Relaxed point defects in BaPbTi2O6 (I4mm)

Each is one defect in a periodic cell, named by the atoms that it adds and removes. Nearby atoms may have rearranged, and its site needn't be the most stable one. Unless it was free, the lattice is the bulk crystal's, which may come from another functional.

One O vacancy (Ba6O35Pb6Ti12, charge +2), loosely relaxed in r2SCAN:
59
Lattice="-2.7741 -8.3223 4.2337 -8.3223 2.7741 4.2337 -8.3223 -2.7741 -4.2337" pbc="T T T"
O -9.743 -4.195 -2.336
Ti -8.314 -5.535 -2.059
Ti -11.088 -2.755 -2.081
Ti -5.563 -2.761 -2.06
O -8.339 -5.532 -0.25
O -11.106 -2.758 -0.288
O -5.527 -2.761 -0.269
O -11.101 -8.324 -0.22
Ba -11.111 -5.492 -0.054
Ba -5.564 -5.536 -0.014
Pb -8.173 -8.319 0.19
Pb -8.336 -2.864 0.277
Pb -13.838 -2.774 0.289
Pb -2.816 -2.721 0.263
Ti -11.104 -8.311 1.629
O -12.469 -9.657 1.925
O -9.724 -9.653 1.93
O -15.217 -6.985 1.9
O -12.468 -6.977 1.942
O -9.725 -6.971 1.949
O -6.971 -6.974 1.883
O -4.133 -4.152 1.902
O -15.222 -4.147 1.934
O -12.497 -4.123 1.922
O -9.684 -4.111 1.893
O -6.982 -4.119 1.878
O -15.227 -1.417 1.917
O -12.504 -1.414 1.91
O -9.659 -1.395 1.886
O -6.983 -1.388 1.858
O -4.134 -1.416 1.888
Ti -5.537 -8.335 2.15
Ti -13.854 -5.55 2.178
Ti -8.351 -5.567 2.155
Ti -11.1 -2.75 2.203
Ti -5.571 -2.747 2.166
Ti -8.323 -0.02 2.305
O -5.555 -8.345 3.943
O -16.636 -8.348 3.957
O -13.886 -5.559 3.979
O -8.292 -5.551 3.957
O -11.086 -2.787 4.024
O -5.555 -2.777 3.959
O -8.316 -0.016 4.073
Ba -13.844 -8.337 4.193
Ba -8.348 -8.323 4.177
Ba -8.303 -2.793 4.24
Ba -8.322 2.735 4.192
Pb -5.706 -5.527 4.423
Pb -11.097 -5.497 4.515
O -12.431 -6.951 6.097
O -15.292 -6.906 6.095
O -9.761 -6.949 6.092
O -6.904 -6.905 6.09
O -12.436 -4.208 6.109
O -9.756 -4.207 6.12
O -9.748 -1.393 6.158
Ti -11.099 -2.734 6.297
Ti -8.339 -5.573 6.4

One Ti vacancy (Ba6O36Pb6Ti11, charge -4), loosely relaxed in r2SCAN:
59
Lattice="-2.7741 -8.3223 4.2337 -8.3223 2.7741 4.2337 -8.3223 -2.7741 -4.2337" pbc="T T T"
O -9.783 -4.222 -2.379
Ti -5.526 -2.758 -2.103
Ti -11.135 -2.791 -2.05
O -11.089 -8.323 -0.428
O -8.331 -5.54 -0.356
O -5.534 -2.778 -0.279
O -11.11 -2.832 -0.226
Ba -11.109 -11.02 0.052
Ba -11.082 -5.635 0.067
Pb -13.915 -2.762 0.238
Pb -2.756 -2.731 0.214
Pb -8.306 -2.579 0.198
O -8.324 -0.007 0.184
Pb -8.568 -8.301 0.377
O -15.247 -4.122 1.83
O -6.944 -4.093 1.812
O -4.132 -4.139 1.816
O -12.468 -1.437 1.83
O -4.167 -1.441 1.808
O -12.681 -9.807 1.886
O -9.531 -9.777 1.853
O -15.274 -6.948 1.921
O -12.656 -6.855 1.89
O -6.903 -6.924 1.893
O -9.517 -6.835 1.87
O -12.536 -4.116 1.907
O -9.662 -4.098 1.888
O -15.197 -1.439 1.863
O -9.698 -1.435 1.978
O -6.946 -1.434 1.954
Ti -5.577 -8.301 2.147
Ti -16.665 -2.781 2.08
Ti -5.527 -2.785 2.129
Ti -8.318 0.041 2.092
Ti -13.881 -5.546 2.204
Ti -8.303 -5.513 2.187
Ti -11.103 -2.775 2.154
O -5.588 -8.332 3.948
O -5.516 -2.786 3.928
O -16.619 -8.336 3.967
O -13.86 -5.54 4.017
O -8.306 -5.527 3.998
O -11.12 -2.796 3.965
O -8.311 0.033 4.026
Ba -13.751 -8.331 4.134
Ba -8.438 -8.311 4.117
Ba -13.915 -2.768 4.177
Ba -8.292 -2.766 4.181
Pb -11.101 -5.746 4.419
Pb -5.309 -5.554 4.638
O -9.734 -1.373 6.035
O -15.207 -6.934 6.112
O -6.994 -6.949 6.148
O -12.448 -4.201 6.068
O -9.738 -4.198 6.065
O -12.456 -6.869 6.186
O -9.736 -6.866 6.182
Ti -11.102 -2.815 6.253
Ti -8.301 -5.533 6.397

One Pb vacancy (Ba6O36Pb5Ti12, charge -2), loosely relaxed in r2SCAN:
59
Lattice="-2.7741 -8.3223 4.2337 -8.3223 2.7741 4.2337 -8.3223 -2.7741 -4.2337" pbc="T T T"
O -9.738 -4.19 -2.347
Ti -8.323 -5.515 -2.048
Ti -11.085 -2.78 -2.045
Ti -5.56 -2.774 -2.047
O -11.093 -8.319 -0.298
O -8.323 -5.614 -0.268
O -11.163 -2.773 -0.265
O -5.475 -2.775 -0.269
Ba -11.072 -5.527 -0.023
Ba -5.57 -5.518 -0.026
Ba -11.075 -0.026 -0.021
Ba -5.571 -0.023 -0.036
Pb -8.331 -8.282 0.277
Pb -13.845 -2.78 0.251
Pb -2.807 -2.768 0.25
O -12.53 -9.667 1.872
O -9.675 -9.686 1.874
O -15.217 -6.974 1.86
O -12.508 -6.964 1.872
O -9.68 -6.991 1.867
O -6.969 -6.989 1.855
O -15.239 -4.137 1.873
O -12.534 -4.133 1.871
O -4.116 -4.12 1.869
O -15.222 -1.428 1.885
O -12.531 -1.425 1.866
O -4.11 -1.415 1.871
O -9.733 -4.183 1.989
O -6.913 -4.182 1.985
O -9.727 -1.373 1.988
O -6.919 -1.367 1.979
Ti -5.55 -8.319 2.145
Ti -13.865 -5.533 2.146
Ti -8.329 -5.472 2.144
Ti -2.779 -5.53 2.141
Ti -5.614 -2.761 2.149
Ti -8.325 -0.06 2.143
Ti -11.09 -8.331 2.191
Ti -11.041 -2.757 2.155
O -16.646 -8.339 3.936
O -5.549 -8.325 3.941
O -13.872 -5.549 3.943
O -8.32 0.02 3.946
O -11.098 -8.259 3.969
O -8.32 -5.565 3.951
O -11.113 -2.761 3.961
O -5.531 -2.771 3.957
Ba -8.316 -2.768 4.202
Pb -11.087 -5.568 4.481
Pb -5.554 -5.54 4.484
O -15.28 -6.924 6.097
O -12.45 -6.885 6.09
O -9.741 -6.884 6.093
O -6.91 -6.91 6.099
O -12.461 -4.176 6.107
O -9.737 -4.181 6.098
O -9.735 -1.351 6.097
Ti -8.33 -5.554 6.376
Ba -11.103 -5.55 8.442

One interstitial O atom (Ba6O37Pb6Ti12, charge -2), relaxed in r2SCAN:
61
Lattice="-2.7741 -8.3223 4.2337 -8.3223 2.7741 4.2337 -8.3223 -2.7741 -4.2337" pbc="T T T"
O -9.761 -4.204 -2.352
Ti -8.321 -5.522 -2.124
Ti -11.073 -2.747 -2.097
Ti -5.551 -2.734 -2.104
O -8.353 -5.395 -0.357
O -11.069 -2.769 -0.282
O -5.582 -2.784 -0.3
O -11.097 -8.287 -0.25
O -2.717 -0.288 -0.148
Ba -11.031 -5.526 0.007
Pb -8.406 -8.405 0.07
Ba -5.635 -0.106 0.139
Pb -13.819 -2.695 0.236
Pb -2.75 -2.616 0.163
Pb -8.333 -2.888 0.339
O -7.031 -7.01 1.141
O -15.224 -1.418 1.819
O -12.518 -9.675 1.909
O -9.72 -9.712 1.877
O -15.212 -6.982 1.904
O -4.177 -4.175 1.946
O -15.237 -4.146 1.918
O -12.521 -4.088 1.859
O -9.707 -4.103 1.905
O -12.524 -1.383 1.856
O -9.707 -1.415 1.929
O -9.588 -7.026 1.956
O -12.386 -6.914 1.972
O -6.959 -4.245 1.985
O -6.989 -1.532 1.999
O -4.16 -1.474 1.972
Ti -13.857 -5.527 2.145
Ti -11.055 -8.298 2.218
Ti -5.769 -8.081 2.245
Ti -2.79 -5.503 2.168
Ti -11.05 -2.811 2.187
Ti -8.413 0.04 2.209
Ti -8.09 -5.776 2.306
Ti -5.536 -2.781 2.259
O -6.794 -6.794 3.302
O -16.633 -8.331 3.945
O -13.779 -5.584 3.902
O -11.09 -8.355 4.014
O -11.104 -2.854 4.001
O -8.403 -0.003 4.03
O -8.603 -5.478 4.139
O -5.523 -2.799 4.056
Ba -13.819 -2.702 4.113
Ba -13.869 -8.285 4.238
Ba -8.337 -2.794 4.227
Pb -11.068 -5.527 4.481
Pb -5.401 -5.45 4.497
O -15.342 -6.836 6.144
O -12.453 -6.957 6.176
O -9.74 -6.969 6.218
O -6.935 -6.946 6.181
O -12.569 -4.175 6.218
O -9.81 -4.205 6.191
O -9.746 -1.392 6.167
Ti -8.319 -5.58 6.336
Ba -11.113 -5.52 8.4

One interstitial O atom (Ba6O37Pb6Ti12, charge -1, atomic moments summing to 0.9 μB), loosely relaxed in r2SCAN:
61
Lattice="-2.7741 -8.3223 4.2337 -8.3223 2.7741 4.2337 -8.3223 -2.7741 -4.2337" pbc="T T T"
O -9.762 -4.2 -2.332
Ti -8.319 -5.522 -2.089
Ti -11.085 -2.757 -2.066
Ti -5.541 -2.751 -2.074
O -8.353 -5.433 -0.321
O -11.102 -2.768 -0.266
O -5.581 -2.773 -0.275
O -11.112 -8.301 -0.249
O -2.708 -0.269 -0.194
Ba -11.058 -5.533 0.01
Pb -8.453 -8.434 0.116
Ba -5.6 -0.078 0.095
Pb -2.753 -2.662 0.204
Pb -8.313 -2.845 0.311
Pb -13.837 -2.729 0.267
O -7.04 -7.049 1.208
O -12.514 -9.686 1.918
O -9.703 -9.694 1.87
O -15.217 -6.975 1.915
O -9.618 -7.007 1.95
O -6.984 -4.187 1.941
O -4.176 -4.177 1.937
O -15.232 -4.14 1.921
O -12.517 -4.104 1.871
O -9.691 -4.127 1.903
O -15.226 -1.416 1.85
O -12.523 -1.397 1.886
O -9.695 -1.424 1.928
O -12.424 -6.937 1.964
O -6.98 -1.483 1.986
O -4.151 -1.462 1.957
Ti -11.067 -8.308 2.231
Ti -5.656 -8.21 2.218
Ti -13.865 -5.527 2.17
Ti -2.8 -5.511 2.167
Ti -11.055 -2.806 2.19
Ti -5.546 -2.778 2.237
Ti -8.387 0.031 2.203
Ti -8.222 -5.648 2.279
O -6.74 -6.736 3.088
O -13.788 -5.584 3.934
O -11.081 -8.352 4.021
O -16.624 -8.332 3.957
O -11.092 -2.843 3.994
O -5.532 -2.812 4.036
O -8.396 0.008 4.013
O -8.572 -5.462 4.081
Ba -13.825 -2.716 4.144
Ba -13.859 -8.307 4.239
Ba -8.329 -2.765 4.244
Pb -11.108 -5.525 4.492
Pb -5.43 -5.459 4.561
O -15.322 -6.875 6.142
O -6.923 -6.928 6.123
O -12.463 -6.941 6.156
O -9.741 -6.943 6.192
O -12.508 -4.21 6.178
O -9.771 -4.192 6.201
O -9.753 -1.381 6.17
Ti -8.337 -5.562 6.369
Ba -11.105 -5.543 8.432

One interstitial Ba atom (Ba7O36Pb6Ti12, charge +2), loosely relaxed in r2SCAN:
61
Lattice="-2.7741 -8.3223 4.2337 -8.3223 2.7741 4.2337 -8.3223 -2.7741 -4.2337" pbc="T T T"
O -9.785 -4.207 -2.345
Ti -8.349 -5.552 -2.131
Ti -5.616 -2.725 -2.111
O -12.562 -1.441 -1.965
O -9.705 -1.444 -2.022
Ti -11.083 -2.889 -1.882
O -11.179 -8.331 -0.544
O -8.427 -5.611 -0.336
O -5.567 -2.665 -0.302
Ba -11.208 -5.681 -0.068
O -11.138 -2.914 -0.117
Pb -8.377 -8.288 0.131
Pb -8.318 -2.758 0.117
Pb -2.741 -2.774 0.088
Pb -13.901 -2.785 0.224
Ba -11.096 -0.075 0.198
Pb -13.952 -8.375 1.217
O -7.057 -7.02 1.601
O -7.061 -4.025 1.597
O -4.004 -4.021 1.553
O -9.757 -4.199 1.808
O -4.109 -1.34 1.806
O -9.733 -9.658 1.926
O -9.746 -6.996 1.86
Ti -8.454 -5.547 1.941
O -15.205 -4.153 1.903
O -12.529 -4.187 1.938
Ti -5.541 -2.586 1.919
O -9.623 -1.468 1.913
O -15.274 -1.405 1.93
O -12.53 -1.447 1.919
O -6.902 -1.309 1.852
O -12.465 -6.943 2.142
Ti -11.057 -2.808 2.123
O -15.303 -6.922 2.222
Ti -8.29 0.017 2.17
Ti -13.867 -5.499 2.316
Ti -11.033 -8.319 2.354
Ba -5.499 -5.513 2.763
O -8.168 -5.535 3.717
O -5.526 -2.891 3.707
O -5.557 -8.115 3.753
O -10.996 -2.839 3.921
Ba -13.868 -2.705 3.902
O -8.254 0.018 3.972
O -11.004 -8.296 4.117
O -13.849 -5.537 4.074
Ba -8.19 -2.827 4.11
O -16.795 -8.325 4.162
Ba -2.904 -8.26 4.213
Ba -8.223 -8.188 4.16
Pb -11.031 -5.522 4.368
O -12.323 -4.278 5.843
O -9.63 -4.196 6.046
O -9.651 -1.38 5.959
O -12.471 -6.966 6.141
O -15.304 -6.932 6.093
Ti -10.909 -2.791 6.139
O -9.752 -6.845 6.182
Ti -13.869 -5.673 6.208
Ti -8.428 -5.569 6.626

One interstitial Ba atom (Ba7O36Pb6Ti12, charge +3, atomic moments summing to 0.9 μB), loosely relaxed in r2SCAN:
61
Lattice="-2.7741 -8.3223 4.2337 -8.3223 2.7741 4.2337 -8.3223 -2.7741 -4.2337" pbc="T T T"
O -9.775 -4.217 -2.336
Ti -8.336 -5.554 -2.121
Ti -5.599 -2.744 -2.103
O -9.702 -1.458 -2.073
O -12.566 -1.457 -2.015
Ti -11.082 -2.942 -1.897
O -11.175 -8.336 -0.516
O -8.406 -5.613 -0.328
O -5.568 -2.682 -0.298
Ba -11.19 -5.675 -0.07
O -11.14 -2.912 -0.133
Pb -8.338 -8.287 0.143
Pb -8.317 -2.756 0.116
Pb -2.751 -2.799 0.078
Pb -13.91 -2.764 0.21
Ba -11.095 -0.06 0.235
Pb -13.947 -8.432 1.345
O -7.019 -6.998 1.633
O -7.045 -4.038 1.599
O -4.011 -4.044 1.575
O -9.743 -4.187 1.818
O -4.108 -1.359 1.797
O -6.918 -1.316 1.836
O -9.727 -9.67 1.923
O -9.726 -6.994 1.854
O -15.206 -4.159 1.896
O -12.511 -4.199 1.94
Ti -5.56 -2.578 1.925
O -9.63 -1.46 1.912
O -15.265 -1.411 1.919
O -12.527 -1.444 1.92
O -12.482 -6.971 2.037
Ti -8.443 -5.533 1.956
O -15.297 -6.939 2.109
Ti -11.054 -2.801 2.124
Ti -8.305 0.018 2.17
Ti -10.986 -8.324 2.318
Ti -13.86 -5.465 2.27
Ba -5.503 -5.459 2.874
O -8.159 -5.534 3.734
O -5.534 -2.857 3.717
O -5.557 -8.085 3.791
O -11.008 -2.835 3.923
Ba -13.863 -2.714 3.92
O -13.856 -5.568 4.034
O -8.248 0.012 3.967
O -16.772 -8.317 4.126
O -11.026 -8.284 4.078
Ba -8.213 -2.817 4.112
Ba -2.891 -8.276 4.213
Ba -8.238 -8.203 4.158
Pb -11.072 -5.509 4.377
O -12.375 -4.247 5.866
O -9.66 -4.201 6.048
O -9.658 -1.376 5.98
O -15.307 -6.917 6.111
O -12.465 -6.943 6.156
O -9.748 -6.861 6.174
Ti -13.871 -5.634 6.24
Ti -10.93 -2.768 6.164
Ti -8.471 -5.564 6.587

One interstitial Ti atom (Ba6O36Pb6Ti13, charge +4), loosely relaxed in r2SCAN:
61
Lattice="-2.7741 -8.3223 4.2337 -8.3223 2.7741 4.2337 -8.3223 -2.7741 -4.2337" pbc="T T T"
O -9.77 -4.155 -2.401
Ti -8.369 -5.496 -2.096
Ti -5.613 -2.776 -2.135
Ti -11.088 -2.857 -1.904
O -11.049 -8.394 -0.349
O -8.382 -5.48 -0.314
O -5.575 -2.802 -0.341
O -11.05 -2.874 -0.143
Ba -11.125 -5.635 0.024
Ba -11.099 -0.075 0.03
Ba -5.424 -0.053 -0.007
Pb -8.432 -8.331 0.118
Pb -2.717 -2.874 0.134
Pb -13.919 -2.783 0.202
Pb -8.287 -2.774 0.202
Pb -13.866 -8.236 0.835
O -6.91 -6.84 1.634
O -15.27 -1.426 1.828
O -12.518 -1.44 1.841
O -9.711 -9.703 1.887
O -9.664 -7.022 1.894
O -15.252 -4.155 1.942
O -9.64 -4.138 1.945
O -6.958 -1.538 1.943
O -9.667 -1.423 1.87
O -12.53 -9.695 2.026
O -15.241 -6.989 2.023
O -12.49 -6.985 2.045
O -4.311 -4.36 2.05
O -12.491 -4.175 1.993
O -4.103 -1.5 1.951
O -6.793 -4.368 2.085
Ti -8.447 -5.56 2.157
Ti -13.87 -5.469 2.226
Ti -11.077 -2.737 2.153
Ti -8.276 -0.074 2.169
Ti -11.034 -8.383 2.274
Ti -5.523 -2.756 2.289
Ti -5.553 -5.908 2.538
O -5.55 -7.701 3.541
O -8.357 -5.656 3.949
Ba -13.889 -2.687 3.859
O -16.71 -8.311 4.024
O -11.068 -2.633 3.96
O -8.363 -0.057 3.962
O -11.003 -8.363 4.057
O -13.882 -5.573 4.055
O -5.529 -2.731 4.078
Ba -2.886 -8.318 4.174
Ba -8.28 -2.84 4.223
Pb -10.983 -5.612 4.372
O -12.519 -4.068 5.858
O -15.301 -6.902 6.138
Ti -13.869 -5.753 6.062
O -9.758 -4.249 6.086
O -9.807 -1.325 6.088
O -9.709 -6.979 6.178
O -12.445 -6.921 6.158
O -6.885 -6.948 6.251
Ti -10.982 -2.784 6.327
Ti -8.388 -5.614 6.479

One interstitial Ti atom (Ba6O36Pb6Ti13, charge +3, atomic moments summing to 0.9 μB), loosely relaxed in r2SCAN:
61
Lattice="-2.7741 -8.3223 4.2337 -8.3223 2.7741 4.2337 -8.3223 -2.7741 -4.2337" pbc="T T T"
O -9.769 -4.152 -2.403
Ti -8.36 -5.493 -2.105
Ti -5.588 -2.758 -2.13
Ti -11.094 -2.846 -1.923
O -11.042 -8.381 -0.342
O -8.384 -5.491 -0.321
O -5.572 -2.802 -0.333
O -11.061 -2.865 -0.158
Ba -11.124 -5.615 0.022
Ba -5.442 -0.055 0.003
Ba -11.101 -0.05 0.009
Pb -8.426 -8.331 0.135
Pb -2.723 -2.868 0.152
Pb -13.924 -2.774 0.198
Pb -8.274 -2.775 0.22
Pb -13.865 -8.223 0.838
O -6.974 -6.889 1.647
O -15.262 -1.432 1.834
O -12.523 -1.443 1.842
O -9.72 -9.704 1.899
O -9.679 -7.015 1.89
O -15.252 -4.149 1.938
O -9.648 -4.138 1.935
O -6.96 -1.546 1.936
O -4.102 -1.502 1.944
O -9.668 -1.426 1.862
O -12.522 -9.692 2.031
O -15.249 -6.969 2.021
O -12.484 -6.967 2.042
O -6.822 -4.361 2.044
O -4.281 -4.354 2.019
O -12.497 -4.165 1.982
Ti -11.076 -2.742 2.142
Ti -8.437 -5.559 2.156
Ti -13.872 -5.465 2.224
Ti -8.296 -0.048 2.168
Ti -11.033 -8.377 2.28
Ti -5.528 -2.785 2.268
Ti -5.551 -5.982 2.532
O -5.551 -7.795 3.616
Ba -13.884 -2.682 3.894
O -11.064 -2.65 3.947
O -16.71 -8.312 4.028
O -13.883 -5.555 4.037
O -8.353 -5.643 3.956
O -8.364 -0.05 3.965
O -11.006 -8.36 4.063
O -5.533 -2.745 4.061
Ba -2.869 -8.317 4.179
Ba -8.287 -2.819 4.214
Pb -10.995 -5.605 4.384
O -12.45 -4.117 5.872
O -15.315 -6.92 6.13
O -12.427 -6.938 6.145
Ti -13.873 -5.698 6.097
O -9.737 -4.241 6.085
O -9.801 -1.32 6.083
O -9.699 -6.976 6.185
O -6.893 -6.945 6.251
Ti -10.991 -2.779 6.325
Ti -8.385 -5.607 6.48

One interstitial Pb atom (Ba6O36Pb7Ti12, charge +4), loosely relaxed in r2SCAN:
61
Lattice="-2.7741 -8.3223 4.2337 -8.3223 2.7741 4.2337 -8.3223 -2.7741 -4.2337" pbc="T T T"
O -9.746 -4.201 -2.328
Ti -8.336 -5.548 -2.087
Ti -5.593 -2.779 -2.089
Ti -11.071 -2.91 -1.965
O -11.078 -8.348 -0.391
O -8.363 -5.601 -0.297
O -5.555 -2.747 -0.294
O -11.082 -2.86 -0.193
Ba -11.159 -5.635 -0.039
Pb -2.735 -2.828 0.138
Ba -11.107 -0.06 0.092
Pb -8.319 -8.337 0.154
Pb -13.897 -2.771 0.213
Pb -8.323 -2.79 0.171
Pb -13.901 -8.343 1.08
O -6.929 -6.936 1.817
O -6.921 -4.191 1.808
O -4.159 -4.185 1.793
O -9.718 -9.701 1.911
O -9.697 -7.007 1.888
O -15.23 -4.167 1.901
O -12.504 -4.186 1.929
O -9.685 -4.154 1.854
O -15.249 -1.438 1.891
O -12.519 -1.445 1.895
O -9.668 -1.439 1.905
O -6.961 -1.421 1.877
O -4.113 -1.42 1.883
O -12.518 -9.712 2.006
O -15.253 -6.982 2.007
O -12.503 -6.993 1.988
Ti -8.478 -5.556 2.09
Ti -5.553 -2.628 2.086
Ti -13.867 -5.469 2.238
Ti -11.071 -2.776 2.153
Ti -8.32 -0.032 2.175
Ti -11.001 -8.366 2.265
Pb -5.523 -5.566 2.753
O -5.551 -8.313 3.871
O -8.311 -5.566 3.872
O -5.543 -2.836 3.866
Ba -13.871 -2.734 3.903
O -16.72 -8.336 4.045
O -11.042 -8.343 4.037
O -13.87 -5.545 4.019
O -11.056 -2.804 3.951
O -8.331 -0.016 3.965
Ba -8.254 -8.286 4.19
Ba -2.851 -8.314 4.209
Ba -8.256 -2.82 4.165
Pb -11.106 -5.575 4.397
O -12.473 -4.175 6.037
O -9.729 -1.363 6.05
O -15.317 -6.918 6.093
O -12.444 -6.934 6.11
O -9.711 -4.23 6.092
O -9.728 -6.931 6.162
O -6.923 -6.946 6.255
Ti -13.88 -5.715 6.32
Ti -10.92 -2.792 6.291
Ti -8.442 -5.608 6.502

One interstitial Pb atom (Ba6O36Pb7Ti12, charge +2), loosely relaxed in r2SCAN:
61
Lattice="-2.7741 -8.3223 4.2337 -8.3223 2.7741 4.2337 -8.3223 -2.7741 -4.2337" pbc="T T T"
O -9.781 -4.239 -2.33
Ti -8.347 -5.573 -2.109
Ti -5.591 -2.751 -2.095
O -12.552 -1.478 -2.02
O -9.672 -1.486 -2.017
Ti -11.085 -2.911 -1.887
O -11.17 -8.353 -0.466
O -8.404 -5.629 -0.313
O -5.557 -2.704 -0.288
O -11.135 -2.925 -0.12
Ba -11.196 -5.687 -0.039
Pb -8.333 -2.782 0.127
Pb -2.743 -2.803 0.113
Ba -11.102 -0.062 0.142
Pb -8.357 -8.319 0.17
Pb -13.9 -2.805 0.245
Pb -13.887 -8.453 1.113
O -7.036 -4.076 1.631
O -4.039 -4.091 1.623
O -7 -7.006 1.697
O -9.737 -4.203 1.832
O -4.106 -1.399 1.837
O -9.712 -9.675 1.935
O -9.713 -7.015 1.882
O -15.22 -4.18 1.903
O -12.531 -4.2 1.931
O -9.639 -1.472 1.905
O -15.271 -1.424 1.922
O -12.521 -1.448 1.913
O -6.916 -1.349 1.869
Ti -8.448 -5.561 2.005
Ti -5.554 -2.612 1.969
O -15.283 -6.961 2.109
O -12.457 -6.966 2.102
Ti -11.068 -2.822 2.134
Ti -8.306 0 2.177
Ti -13.873 -5.54 2.291
Ti -11.026 -8.344 2.352
Pb -5.533 -5.458 2.712
O -5.549 -8.201 3.836
O -8.213 -5.553 3.782
O -5.539 -2.892 3.755
O -11.025 -2.852 3.934
Ba -13.871 -2.746 3.878
O -8.284 -0.007 3.977
O -16.753 -8.324 4.131
O -11.008 -8.305 4.116
O -13.871 -5.566 4.058
Ba -8.226 -2.836 4.147
Ba -2.874 -8.291 4.236
Ba -8.231 -8.227 4.193
Pb -11.054 -5.549 4.417
O -12.412 -4.24 5.933
O -9.683 -1.399 6.009
O -15.303 -6.929 6.113
O -12.456 -6.95 6.14
O -9.679 -4.225 6.084
O -9.742 -6.881 6.188
Ti -10.951 -2.798 6.218
Ti -13.871 -5.641 6.283
Ti -8.407 -5.586 6.592

One interstitial Pb atom (Ba6O36Pb7Ti12, charge +3, atomic moments summing to 0.9 μB), loosely relaxed in r2SCAN:
61
Lattice="-2.7741 -8.3223 4.2337 -8.3223 2.7741 4.2337 -8.3223 -2.7741 -4.2337" pbc="T T T"
O -9.765 -4.226 -2.327
Ti -8.34 -5.563 -2.1
Ti -5.592 -2.762 -2.09
O -9.704 -1.445 -2.111
Ti -11.076 -2.911 -1.922
O -11.128 -8.347 -0.432
O -8.386 -5.626 -0.308
O -5.556 -2.722 -0.286
O -11.11 -2.894 -0.152
Ba -11.179 -5.663 -0.041
Pb -2.739 -2.812 0.123
Ba -11.104 -0.056 0.122
Pb -8.338 -8.322 0.167
Pb -13.898 -2.789 0.239
Pb -8.326 -2.786 0.152
Pb -13.902 -8.404 1.103
O -6.982 -4.132 1.692
O -4.093 -4.136 1.684
O -6.962 -6.971 1.751
O -9.712 -4.178 1.833
O -9.714 -9.689 1.928
O -9.702 -7.014 1.884
O -15.225 -4.178 1.898
O -12.518 -4.2 1.923
O -9.652 -1.457 1.908
O -15.26 -1.43 1.911
O -12.52 -1.447 1.905
O -6.941 -1.382 1.871
O -4.108 -1.411 1.858
Ti -8.462 -5.557 2.038
Ti -5.554 -2.618 2.008
O -15.276 -6.967 2.07
O -12.476 -6.979 2.05
Ti -11.068 -2.798 2.139
O -4.198 1.327 2.134
Ti -8.314 -0.012 2.177
Ti -11.014 -8.354 2.315
Ti -13.87 -5.507 2.269
Pb -5.525 -5.498 2.721
O -8.252 -5.554 3.816
O -5.544 -2.89 3.789
O -5.551 -8.248 3.863
O -11.037 -2.843 3.938
Ba -13.867 -2.744 3.875
O -13.867 -5.554 4.04
O -8.304 -0.011 3.973
O -16.74 -8.33 4.1
O -11.026 -8.32 4.082
Ba -2.861 -8.3 4.23
Ba -8.247 -8.25 4.197
Ba -8.24 -2.828 4.154
Pb -11.082 -5.555 4.411
O -12.44 -4.21 5.984
O -9.707 -1.38 6.021
O -15.312 -6.918 6.108
O -12.451 -6.939 6.133
O -9.694 -4.229 6.089
O -9.735 -6.904 6.181
Ti -13.875 -5.674 6.311
Ti -10.934 -2.795 6.253
Ti -8.426 -5.594 6.559

O in place of one Ba atom (Ba5O37Pb6Ti12, charge -2), loosely relaxed in r2SCAN:
60
Lattice="-2.7741 -8.3223 4.2337 -8.3223 2.7741 4.2337 -8.3223 -2.7741 -4.2337" pbc="T T T"
O -9.265 -2.402 -2.435
O -9.923 -4.549 -2.291
Ti -11.095 -2.816 -2.168
Ti -8.341 -5.541 -2.109
Ti -5.615 -2.76 -2.129
O -8.297 -5.593 -0.296
O -11.071 -2.758 -0.346
O -5.548 -2.779 -0.316
O -11.066 -8.309 -0.19
Ba -11.095 -5.536 -0.071
Pb -8.241 -8.365 0.222
Pb -13.916 -2.72 0.248
Pb -8.328 -2.715 0.202
Pb -2.768 -2.863 0.262
O -12.499 -6.925 1.832
O -9.679 -6.894 1.842
O -15.214 -4.156 1.826
O -6.929 -4.156 1.837
O -12.51 -4.121 1.807
O -9.649 -4.109 1.813
O -12.509 -1.419 1.843
O -9.581 -9.582 1.915
O -12.64 -9.382 1.88
O -15.238 -6.989 1.875
O -6.959 -6.986 1.872
O -4.106 -4.155 1.888
O -15.234 -1.441 1.925
O -9.67 -1.393 1.861
O -6.981 -1.429 1.895
O -4.181 -1.422 1.865
Ti -10.993 -8.223 2.073
Ti -13.868 -5.554 2.101
Ti -8.29 -5.528 2.085
Ti -11.102 -2.765 2.088
Ti -5.552 -2.761 2.133
Ti -5.494 -8.335 2.267
Ti -2.743 -5.626 2.28
Ti -8.329 0.052 2.254
O -11.072 -8.297 3.876
O -13.861 -5.544 3.895
O -8.296 -5.545 3.88
O -11.097 -2.813 3.876
O -5.567 -2.815 3.931
O -16.606 -8.32 4.027
O -5.606 -8.303 4.036
O -8.337 -0.058 4.021
Ba -13.838 -8.305 4.2
Ba -8.344 -8.328 4.198
Ba -13.851 -2.784 4.171
Ba -8.346 -2.81 4.199
Pb -5.648 -5.514 4.393
Pb -11.113 -5.544 4.568
O -9.719 -6.958 6.111
O -15.234 -6.904 6.111
O -12.455 -6.92 6.108
O -6.959 -6.908 6.108
O -9.742 -4.255 6.086
O -12.482 -4.194 6.093
O -9.708 -1.548 6.118
Ti -8.373 -5.581 6.484
